Relaxed structures from a DFT study of In on As's site near the interface of Al2O3 on In-terminated InAs(001)

They can include metastable forms and reference structures, such as a clean host or a free molecule. Learned potentials proposed many of the starting structures, and made any amorphous part.

A periodic cell (Al62As39H2In49O104), relaxed in HSE06:
256
Lattice="12.2171 0 0 0 12.2171 0 -0.1269 -0.2775 28.9809" pbc="T T T"
In 3.301 5.489 0.033
In 2.704 0.218 0.322
In 6.317 8.784 0.511
In 8.944 6.161 0.6
In 11.954 9.043 0.563
In 6.156 3.075 0.656
In 9.278 11.822 0.673
As 1.359 4.255 1.435
As 4.433 7.379 1.642
As 1.447 10.642 1.791
As 10.713 1.41 1.884
As 4.386 1.543 1.863
As 7.394 10.642 1.993
As 10.599 7.464 2.123
As 7.526 4.645 2.176
In 2.979 9.017 3.218
In 2.799 3.045 3.322
In 0.038 5.846 3.276
In 5.866 -0.029 3.435
In 9.12 2.97 3.403
In -0.006 12.142 3.44
In 5.857 6.102 3.51
In 9.011 9.091 3.451
As 1.461 7.512 4.794
As 7.501 1.454 4.875
As 4.319 4.51 4.903
As 10.666 4.467 4.908
As 4.398 10.556 4.878
As 10.574 10.658 4.885
As 1.423 1.496 4.962
As 7.457 7.603 4.961
In 12.114 9.072 6.31
In 9.026 -0.062 6.435
In 5.899 2.964 6.352
In 9.042 6.016 6.365
In 2.919 12.121 6.43
In 12.078 2.959 6.526
In 2.89 6.058 6.473
In 5.958 9.12 6.478
As 7.419 4.501 7.821
As 10.561 7.6 7.838
As 1.363 10.605 7.919
As 4.426 1.445 7.956
As 10.473 1.48 8.006
As 1.355 4.56 8.004
As 4.438 7.577 7.984
As 7.474 10.659 7.982
In 12.046 -0.073 9.45
In 5.947 5.964 9.447
In 9.027 9.066 9.414
In 5.932 -0.061 9.532
In 2.866 2.978 9.477
In 8.868 3.065 9.478
In 12.025 6.157 9.487
In 2.96 9.174 9.471
As 7.516 7.481 10.934
As 1.454 7.615 10.916
As 1.284 1.501 11.019
As 7.424 1.488 11.035
As 4.442 4.434 11.023
As 10.531 10.591 10.961
In 10.534 4.518 11.082
As 4.428 10.655 11.07
In 9.005 -0.062 12.442
In 2.857 5.998 12.438
In 12.146 9.097 12.424
In 2.843 0.005 12.519
In 5.955 8.976 12.501
In 5.89 2.909 12.657
In 11.956 2.883 12.763
In 8.473 6.501 13.225
As 7.447 10.653 13.936
As 1.502 4.356 14.047
As 4.295 7.525 13.996
As 10.809 7.491 14.009
As 1.231 10.779 14.01
As 10.546 1.186 14.237
As 4.381 1.341 14.235
H 7.562 7.688 14.187
As 7.25 4.453 14.347
In 9.361 9.395 15.154
In 8.721 2.586 15.415
In 2.89 9.362 15.362
In 0.099 5.877 15.569
In 3.173 3.184 15.653
In 5.871 11.893 15.7
In 5.588 6.033 15.816
In 11.923 11.91 15.953
O 7.19 1.325 16.117
O 4.694 10.07 16.184
O 11.096 9.986 16.314
O 4.014 4.813 16.641
O 6.727 7.776 16.591
O 10.855 5.211 16.728
O 1.542 6.609 16.994
Al 5.287 8.689 17.116
O 1.395 -0.032 17.231
O 8.41 9.926 17.227
O 4.283 7.284 17.306
O 9.16 2.715 17.428
O 1.863 9.465 17.415
O 2.361 2.531 17.473
O 9.646 7.776 17.468
O 11.539 1.356 17.701
Al 3.138 5.971 17.733
Al 9.718 5.984 17.705
Al 7.932 8.284 17.734
Al 10.767 9.172 17.827
Al 7.206 1.258 17.861
O 8.128 5.271 17.896
O 6.002 -0.016 17.978
Al 1.016 1.493 18.067
Al 1.361 7.953 18.107
Al 1.952 10.971 18.349
O 8.685 0.48 18.491
Al 8.295 3.704 18.582
O 5.879 9.5 18.551
Al 8.744 10.98 18.573
Al 10.09 1.719 18.657
O 6.804 2.73 18.776
O 10.476 10.616 18.824
O 12.012 8.382 18.863
Al 5.163 11.066 18.984
O 3.488 11.217 18.986
Al 2.888 3.027 19.102
O 2.626 4.768 19.08
O 2.519 7.298 19.247
O 7.588 7.652 19.346
O 10.066 5.956 19.432
O 5.529 5.072 19.471
O 1.623 1.915 19.745
O 0.848 11.419 19.811
O 9.284 2.976 19.89
Al 6.399 6.443 19.918
O 8.099 10.146 19.941
O 11.782 3.466 19.952
O 4.279 2.565 20.113
Al 5.827 3.489 20.064
Al 11.285 11.44 20.146
O 10.705 0.879 20.261
O 0.268 6.183 20.343
Al 6.61 9.093 20.251
Al 11.18 4.988 20.389
O 5.311 7.77 20.391
Al 1.917 5.567 20.508
Al 3.593 7.827 20.527
Al 11.664 7.782 20.562
Al 9.112 6.58 20.819
O 5.61 10.669 20.753
O 9.924 8.133 20.973
Al 0.616 2.721 21.134
O 3.023 9.331 21.237
Al 1.659 -0.1 21.302
Al 10.047 2.21 21.313
O 7.514 6.043 21.252
Al 8.976 9.704 21.445
O 3.087 6.453 21.505
O 10.647 10.513 21.518
O 3.408 -0.007 21.579
O 5.997 1.023 21.637
Al 4.28 1.571 21.65
O 6.745 3.541 21.584
O 1.612 4.163 21.65
O 10.201 5.472 21.802
Al 4.139 10.561 21.909
O 0.312 8.27 21.966
O 7.398 8.789 21.967
O 1.05 1.284 22.141
O 8.331 11.161 22.338
Al 6.642 11.688 22.262
O 11.344 2.736 22.409
O 0.905 10.9 22.368
O 8.822 1.674 22.451
Al 1.705 9.306 22.491
Al 7.09 2.127 22.611
Al 7.092 5.134 22.715
O 3.942 2.623 22.955
O 5.286 5.139 22.97
Al 4.026 6.371 22.972
Al 11.504 10.757 23.062
O 4.839 7.876 23.162
O 5.401 10.871 23.161
Al 1.416 4.577 23.393
Al 6.543 8.138 23.405
Al 9.017 0.154 23.5
O 10.904 0.186 23.501
O 8.532 4.428 23.495
O 0.065 5.648 23.504
Al 0.01 1.565 23.577
Al 10.364 5.217 23.599
O 3.046 10.36 23.582
O 7.173 0.541 23.795
Al 0.034 7.505 23.805
O 1.804 8.22 23.845
Al 4.844 3.708 23.917
O 2.815 5.54 24.046
O 7.227 6.604 23.986
O 6.448 2.877 24.168
O 11.562 9.404 24.173
O 0.995 3.105 24.261
O 10.416 6.895 24.271
Al 4.293 11.284 24.423
O 4.533 0.654 25.03
O 6.591 9.072 24.979
O 8.963 11.315 24.985
Al 8.353 3.625 25.07
Al 2.691 9.169 25.068
O 0.712 0.846 25.209
O 10.137 4.132 25.212
Al 6.534 1.265 25.341
O 4.545 4.535 25.524
Al 7.507 10.454 25.566
Al 3.411 5.937 25.72
O 0.354 7.548 25.689
Al 7.339 6.399 25.782
O 3.59 7.739 25.763
O 4.228 10.146 25.772
O 8.223 2.004 25.859
Al 1.322 2.428 25.854
Al 12.006 9.305 25.914
Al 10.469 6.964 26.021
O 1.462 10.147 26.018
O 7.298 4.617 26.146
Al 5.221 8.426 26.184
O 6.473 11.731 26.232
O 11.411 10.952 26.441
Al 0.723 11.78 26.434
O 8.769 7.098 26.508
Al 4.126 1.384 26.587
O 5.658 2.252 26.647
O 2.805 2.395 26.65
O 5.864 6.86 26.556
Al 9.721 11.161 26.608
Al 5.694 4.043 26.764
Al 10.945 4.032 26.767
O 10.722 8.49 26.914
O 0.22 3.138 26.99
O 11.404 5.721 26.996
O 8.429 9.96 26.962
O 2.302 5.677 27.066
Al 5.117 10.981 27.104
Al 0.756 6.612 27.161
Al 8.734 1.822 27.59
O 4.053 -0.019 27.723
O 9.455 0.217 27.734
O 5.511 9.403 27.72
O 10.094 2.915 27.839
Al 9.114 8.575 27.787
O 0.989 0.407 27.986
H 9.177 5.041 28.153
O 5.015 4.271 28.377
O 0.911 7.601 28.532
O 7.527 1.766 28.796
In 11.956 2.119 28.808
O 8.02 7.753 28.946
O 10.044 9.76 28.97

A periodic cell (Al62As39H2In49O104, charge -1, net moment 1 μB), relaxed in HSE06:
256
Lattice="12.2171 0 0 0 12.2171 0 -0.1269 -0.2775 28.9809" pbc="T T T"
In 3.297 5.471 0.027
In 2.689 0.173 0.313
In 6.324 8.767 0.491
In 11.951 9.017 0.533
In 6.15 3.025 0.637
In 8.954 6.134 0.552
In 9.286 11.799 0.648
As 1.385 4.212 1.433
As 4.462 7.342 1.63
As 4.397 1.488 1.847
As 1.466 10.584 1.779
As 10.744 1.35 1.887
As 7.422 10.604 1.98
As 7.566 4.591 2.126
As 10.628 7.403 2.082
In 3.013 8.971 3.205
In 2.841 3.006 3.309
In 0.072 5.801 3.258
In 9.159 2.928 3.378
In 9.049 9.033 3.408
In 0.032 12.081 3.433
In 5.9 12.154 3.418
In 5.916 6.059 3.472
As 1.509 7.451 4.779
As 1.481 1.433 4.932
As 7.552 1.405 4.855
As 10.71 4.415 4.889
As 4.394 4.457 4.867
As 7.515 7.548 4.933
As 4.452 10.501 4.855
As 10.626 10.568 4.854
In 5.967 2.926 6.342
In 12.158 8.993 6.308
In 2.974 6.002 6.44
In 9.1 5.968 6.353
In 2.983 12.068 6.406
In 9.081 12.072 6.387
In 12.143 2.896 6.486
In 6.027 9.072 6.45
As 7.494 4.452 7.818
As 4.513 1.373 7.925
As 10.553 1.379 7.933
As 1.462 4.467 7.94
As 10.636 7.506 7.851
As 1.429 10.543 7.88
As 4.529 7.516 7.952
As 7.553 10.59 7.965
In 2.958 2.899 9.446
In 8.984 2.967 9.405
In 9.104 8.996 9.414
In 3.036 9.113 9.42
In 12.118 12.077 9.419
In 6.046 5.939 9.458
In 12.102 5.975 9.456
In 6.032 12.11 9.52
As 1.542 7.51 10.809
As 10.619 10.538 10.941
As 1.401 1.391 10.994
As 7.536 1.437 11.014
As 4.527 4.37 10.978
As 7.587 7.466 10.985
As 4.488 10.612 11.021
In 10.596 4.373 11.055
In 0.038 8.988 12.319
In 2.947 5.946 12.375
In 9.109 -0.116 12.454
In 2.961 -0.042 12.548
In 6.025 9.008 12.473
In 6.008 2.892 12.623
In 12.082 2.786 12.715
In 9.005 6.019 12.732
As 4.4 7.49 13.891
As 10.849 7.506 13.899
As 7.506 10.64 13.921
As 1.498 4.417 14.012
As 1.42 10.549 13.96
As 4.458 1.382 14.218
As 7.413 4.498 14.247
As 10.653 1.14 14.253
In 9.227 9.158 15.164
In 8.775 2.554 15.38
In 0.022 5.933 15.526
In 2.964 9.13 15.488
In 3.218 3.287 15.567
In 5.696 5.999 15.648
H 8.27 7.709 15.668
In 12.022 11.607 15.73
In 5.899 11.87 15.695
O 7.201 1.309 16.022
O 4.743 10.086 16.125
O 11.007 9.858 16.289
O 4.019 5.012 16.566
O 10.89 5.148 16.755
O 6.386 7.545 16.917
O 1.384 6.705 17.007
O 3.765 7.706 17.131
O 1.161 0.065 17.24
Al 5.162 8.757 17.212
O 8.301 9.808 17.273
O 2.4 2.593 17.367
O 8.928 2.648 17.431
O 1.744 9.628 17.489
Al 3.024 6.106 17.602
O 9.731 7.72 17.636
Al 7.949 8.071 17.584
Al 7.262 1.339 17.785
O 11.471 1.823 17.833
Al 9.799 5.947 17.766
O 6.016 0.056 17.943
Al 0.931 1.676 17.948
O 8.162 5.323 17.86
Al 10.734 9.173 17.875
Al 1.338 8.074 18.132
Al 1.852 11.141 18.39
O 8.666 0.451 18.46
Al 8.667 10.945 18.537
Al 8.214 3.759 18.581
O 5.685 9.61 18.616
Al 9.985 1.751 18.721
O 6.725 2.771 18.751
O 10.425 10.649 18.816
O 12.005 8.446 18.928
O 3.418 11.478 18.929
Al 2.935 3.131 18.98
O 2.605 4.867 18.973
Al 5.093 11.228 18.989
O 2.437 7.348 19.311
O 7.551 7.712 19.313
O 5.53 5.119 19.453
O 10.043 5.892 19.509
O 1.599 2.123 19.619
O 9.211 3.036 19.871
Al 6.387 6.501 19.903
O 0.776 11.531 19.883
O 8.027 10.221 19.962
O 4.233 2.639 20.097
Al 5.801 3.533 20.06
Al 6.563 9.153 20.195
Al 11.185 11.509 20.159
O 10.612 0.933 20.319
Al 1.946 5.694 20.434
O 0.24 6.177 20.361
O 5.27 7.812 20.366
O 11.548 3.391 20.505
Al 11.142 5.037 20.559
Al 11.636 7.814 20.573
Al 3.564 7.909 20.552
O 5.538 10.79 20.764
Al 9.08 6.609 20.858
O 9.893 8.16 20.972
Al 0.836 2.798 21.055
O 2.977 9.418 21.235
O 7.475 6.073 21.252
Al 1.532 -0.051 21.409
Al 10.095 2.39 21.374
Al 8.919 9.734 21.432
O 3.098 6.51 21.509
O 10.596 10.538 21.529
O 3.287 0.094 21.622
Al 4.228 1.647 21.647
O 6.698 3.581 21.587
O 1.717 4.231 21.589
O 5.924 1.087 21.664
O 10.123 5.523 21.893
O 7.351 8.808 21.936
Al 4.079 10.662 21.919
O 0.296 8.285 21.968
O 0.827 1.401 22.115
Al 6.592 11.737 22.239
O 8.767 1.672 22.352
O 8.268 11.165 22.353
Al 1.656 9.343 22.504
O 0.842 10.939 22.454
Al 7.075 2.173 22.614
Al 7.088 5.143 22.719
O 3.835 2.705 22.937
O 10.977 2.971 22.943
O 5.284 5.167 23.002
Al 4.039 6.407 22.969
Al 11.42 10.77 23.093
O 4.83 7.914 23.17
O 5.355 10.934 23.164
Al 8.976 0.197 23.449
Al 1.509 4.587 23.368
O 0.138 5.619 23.428
Al 6.538 8.155 23.382
O 10.848 0.216 23.505
O 8.461 4.34 23.525
Al 10.45 4.968 23.601
O 3.01 10.405 23.592
Al 12.065 1.699 23.653
O 7.155 0.58 23.79
Al 0.025 7.443 23.802
O 1.791 8.238 23.832
Al 4.795 3.732 23.92
O 7.237 6.622 23.963
O 2.854 5.579 24.052
O 6.345 2.851 24.183
O 11.499 9.385 24.171
O 1.078 3.141 24.271
O 10.481 6.743 24.289
Al 4.263 11.311 24.441
O 4.486 0.682 25.048
O 6.576 9.086 24.959
O 8.935 11.343 24.955
Al 8.339 3.633 25.128
Al 2.659 9.185 25.063
O 0.612 0.911 25.239
Al 6.494 1.286 25.332
O 10.071 4.161 25.339
O 4.501 4.508 25.55
Al 7.492 10.47 25.534
Al 3.44 5.967 25.734
O 0.394 7.546 25.682
Al 7.31 6.397 25.753
O 3.557 7.771 25.771
O 4.212 10.157 25.773
O 8.181 2.015 25.896
Al 1.311 2.463 25.874
Al 11.984 9.282 25.894
Al 10.442 6.898 26.016
O 1.432 10.17 25.997
Al 5.199 8.445 26.148
O 7.251 4.625 26.16
O 6.45 11.734 26.214
O 11.383 10.928 26.426
Al 0.674 11.792 26.417
O 5.806 6.852 26.486
O 8.738 7.096 26.48
Al 4.102 1.378 26.623
Al 9.699 11.176 26.558
O 5.638 2.237 26.695
O 2.763 2.359 26.728
Al 5.664 4.027 26.771
Al 10.911 4.045 26.864
O 10.72 8.439 26.899
O 8.429 9.958 26.924
O 0.196 3.151 27.018
O 11.419 5.727 27.043
O 2.319 5.679 27.07
Al 5.117 10.974 27.104
Al 0.771 6.62 27.156
Al 8.724 1.8 27.611
O 4.049 -0.04 27.738
O 9.465 0.205 27.718
Al 9.11 8.565 27.75
O 5.518 9.391 27.702
O 10.083 2.888 27.915
O 0.962 0.369 27.994
H 9.171 5.049 28.074
O 5.016 4.261 28.395
O 0.949 7.607 28.528
O 7.53 1.682 28.829
In 11.967 2.079 28.816
O 8.022 7.729 28.917
O 10.038 9.724 28.958

A periodic cell (Al62As39H2In49O104, charge -2), relaxed in HSE06:
256
Lattice="12.2171 0 0 0 12.2171 0 -0.1269 -0.2775 28.9809" pbc="T T T"
In 3.299 5.472 0.029
In 2.689 0.167 0.315
In 8.95 6.127 0.547
In 6.323 8.771 0.495
In 11.954 9.01 0.543
In 6.15 3.028 0.646
In 9.297 11.792 0.655
As 1.392 4.207 1.433
As 4.464 7.34 1.63
As 4.401 1.48 1.844
As 1.47 10.576 1.779
As 10.753 1.346 1.887
As 7.427 10.601 1.981
As 7.571 4.59 2.131
As 10.628 7.387 2.076
In 3.012 8.963 3.217
In 2.848 2.996 3.313
In 0.069 5.788 3.268
In 9.166 2.923 3.384
In 9.048 9.015 3.41
In 0.036 12.071 3.439
In 5.902 12.15 3.426
In 5.918 6.058 3.48
As 1.51 7.434 4.781
As 10.635 10.54 4.843
As 1.491 1.42 4.929
As 7.56 1.4 4.851
As 4.401 4.448 4.865
As 10.712 4.406 4.9
As 7.516 7.541 4.942
As 4.456 10.492 4.856
In 12.15 8.963 6.325
In 5.985 2.928 6.353
In 2.975 5.983 6.449
In 9.098 5.962 6.378
In 9.087 12.044 6.37
In 2.988 12.055 6.419
In 12.158 2.883 6.492
In 6.024 9.063 6.468
As 7.512 4.435 7.843
As 10.575 1.331 7.9
As 4.532 1.365 7.916
As 1.465 4.455 7.949
As 10.636 7.484 7.88
As 1.436 10.511 7.873
As 4.529 7.495 7.955
As 7.558 10.589 7.96
In 2.98 2.89 9.445
In 9.052 2.926 9.389
In 9.089 8.99 9.43
In 3.022 9.076 9.435
In 12.136 12.05 9.42
In 6.069 5.947 9.485
In 12.06 5.895 9.504
In 6.043 12.108 9.532
As 1.508 7.483 10.816
As 10.617 10.536 10.945
As 1.466 1.332 10.967
As 7.545 1.447 11.012
As 4.529 4.375 10.987
As 7.554 7.512 11.008
As 4.483 10.6 11
In 10.521 4.343 11.122
In 0.02 8.974 12.342
In 2.924 5.935 12.394
In 2.994 -0.065 12.541
In 9.109 -0.108 12.465
In 5.997 9.022 12.465
In 12.101 2.738 12.585
In 6.029 2.915 12.638
In 9.039 5.98 12.629
As 4.395 7.483 13.897
As 10.8 7.528 13.915
As 7.493 10.64 13.918
As 1.454 4.392 13.994
As 1.417 10.561 13.951
As 10.668 1.163 14.239
As 4.463 1.385 14.211
As 7.421 4.537 14.253
In 9.227 9.177 15.165
In 8.769 2.569 15.363
In 3.196 3.291 15.54
In -0.006 5.948 15.503
In 2.963 9.135 15.46
In 5.696 5.981 15.65
H 8.259 7.735 15.712
In 12.013 11.626 15.715
In 5.901 11.873 15.682
O 7.21 1.306 16.02
O 4.731 10.089 16.133
O 11.005 9.89 16.308
O 4.001 5.005 16.558
O 10.891 5.165 16.772
O 6.359 7.536 16.936
O 1.369 6.701 17.008
O 1.157 0.076 17.239
O 3.736 7.709 17.152
Al 5.138 8.753 17.216
O 8.272 9.828 17.27
O 2.403 2.6 17.363
O 8.931 2.654 17.426
O 1.742 9.638 17.493
Al 3.006 6.096 17.577
Al 7.94 8.084 17.558
O 9.728 7.742 17.652
Al 7.266 1.342 17.779
O 11.478 1.844 17.849
Al 9.799 5.97 17.774
O 6.019 0.061 17.948
Al 0.936 1.685 17.943
O 8.164 5.338 17.887
Al 10.745 9.183 17.879
Al 1.348 8.079 18.124
Al 1.849 11.15 18.383
O 8.669 0.459 18.466
Al 8.66 10.951 18.535
Al 8.221 3.763 18.576
O 5.658 9.61 18.623
Al 9.986 1.759 18.718
O 6.733 2.774 18.752
O 10.414 10.649 18.829
O 12.011 8.45 18.93
O 3.411 11.495 18.939
Al 2.941 3.141 18.97
O 2.604 4.875 18.972
Al 5.085 11.235 18.983
O 2.414 7.357 19.335
O 7.546 7.73 19.303
O 5.529 5.122 19.454
O 10.056 5.914 19.516
O 1.609 2.131 19.619
O 9.219 3.049 19.872
Al 6.394 6.506 19.882
O 0.771 11.54 19.883
O 8.018 10.233 19.965
O 4.237 2.645 20.093
Al 5.806 3.537 20.055
Al 6.561 9.155 20.184
Al 11.181 11.517 20.159
O 10.61 0.94 20.323
Al 1.951 5.71 20.43
O 0.24 6.177 20.375
O 5.273 7.81 20.375
O 11.553 3.395 20.525
Al 3.566 7.913 20.548
Al 11.142 5.04 20.561
Al 11.637 7.814 20.567
O 5.536 10.801 20.763
Al 9.084 6.616 20.863
O 9.893 8.166 20.98
Al 0.85 2.808 21.053
O 7.477 6.076 21.241
O 2.983 9.422 21.238
Al 1.529 -0.042 21.404
Al 10.099 2.396 21.375
Al 8.918 9.739 21.427
O 3.106 6.515 21.512
O 10.593 10.547 21.532
O 3.284 0.104 21.624
Al 4.23 1.654 21.642
O 6.699 3.582 21.587
O 1.727 4.24 21.591
O 5.925 1.091 21.665
O 10.121 5.521 21.897
O 7.35 8.813 21.934
Al 4.078 10.672 21.913
O 0.291 8.291 21.966
O 0.825 1.41 22.116
Al 6.591 11.736 22.229
O 8.768 1.675 22.351
O 8.266 11.167 22.355
Al 1.654 9.348 22.497
O 0.842 10.946 22.452
Al 7.076 2.175 22.614
Al 7.092 5.144 22.708
O 3.838 2.709 22.934
O 10.969 2.98 22.959
O 5.29 5.168 23.005
Al 4.046 6.409 22.97
Al 11.421 10.776 23.091
O 4.832 7.915 23.192
O 5.354 10.938 23.162
Al 8.976 0.2 23.447
Al 1.52 4.595 23.369
O 0.144 5.622 23.432
Al 6.543 8.157 23.377
O 10.848 0.221 23.506
O 8.457 4.337 23.525
Al 10.456 4.963 23.6
O 3.007 10.413 23.593
Al 12.065 1.707 23.654
O 7.157 0.581 23.79
Al 0.026 7.447 23.799
O 1.79 8.245 23.825
Al 4.798 3.732 23.92
O 7.246 6.624 23.952
O 2.865 5.587 24.058
O 6.345 2.849 24.185
O 11.497 9.392 24.171
O 1.085 3.146 24.271
O 10.483 6.743 24.286
Al 4.263 11.315 24.437
O 4.486 0.684 25.046
O 6.582 9.087 24.957
O 8.938 11.345 24.956
Al 8.338 3.633 25.128
Al 2.652 9.192 25.058
O 0.609 0.917 25.241
Al 6.496 1.285 25.331
O 10.066 4.169 25.345
Al 7.494 10.471 25.531
O 4.499 4.495 25.551
Al 3.465 5.977 25.74
Al 7.302 6.393 25.739
O 0.399 7.554 25.678
O 3.542 7.785 25.778
O 4.216 10.16 25.768
O 8.183 2.016 25.898
Al 1.313 2.469 25.874
Al 11.981 9.284 25.893
Al 10.433 6.894 26.011
O 1.43 10.177 25.994
Al 5.191 8.45 26.132
O 7.247 4.624 26.159
O 6.452 11.734 26.213
O 5.776 6.84 26.444
O 11.382 10.93 26.431
Al 0.672 11.797 26.417
O 8.727 7.092 26.473
Al 4.104 1.373 26.624
Al 9.698 11.175 26.561
O 5.639 2.23 26.696
O 2.763 2.353 26.73
Al 5.664 4.017 26.771
Al 10.912 4.049 26.867
O 10.71 8.438 26.885
O 8.428 9.958 26.924
O 0.199 3.158 27.016
O 11.423 5.732 27.037
O 2.329 5.685 27.068
Al 0.778 6.624 27.147
Al 5.12 10.969 27.102
Al 8.727 1.801 27.614
O 4.051 -0.047 27.736
O 9.46 0.202 27.721
Al 9.107 8.563 27.747
O 5.522 9.383 27.693
O 10.089 2.885 27.916
O 0.964 0.37 27.993
H 9.17 5.049 28.065
O 5.019 4.26 28.393
O 0.948 7.613 28.518
O 7.529 1.694 28.826
In 11.98 2.086 28.822
O 8.016 7.723 28.907
O 10.04 9.716 28.954
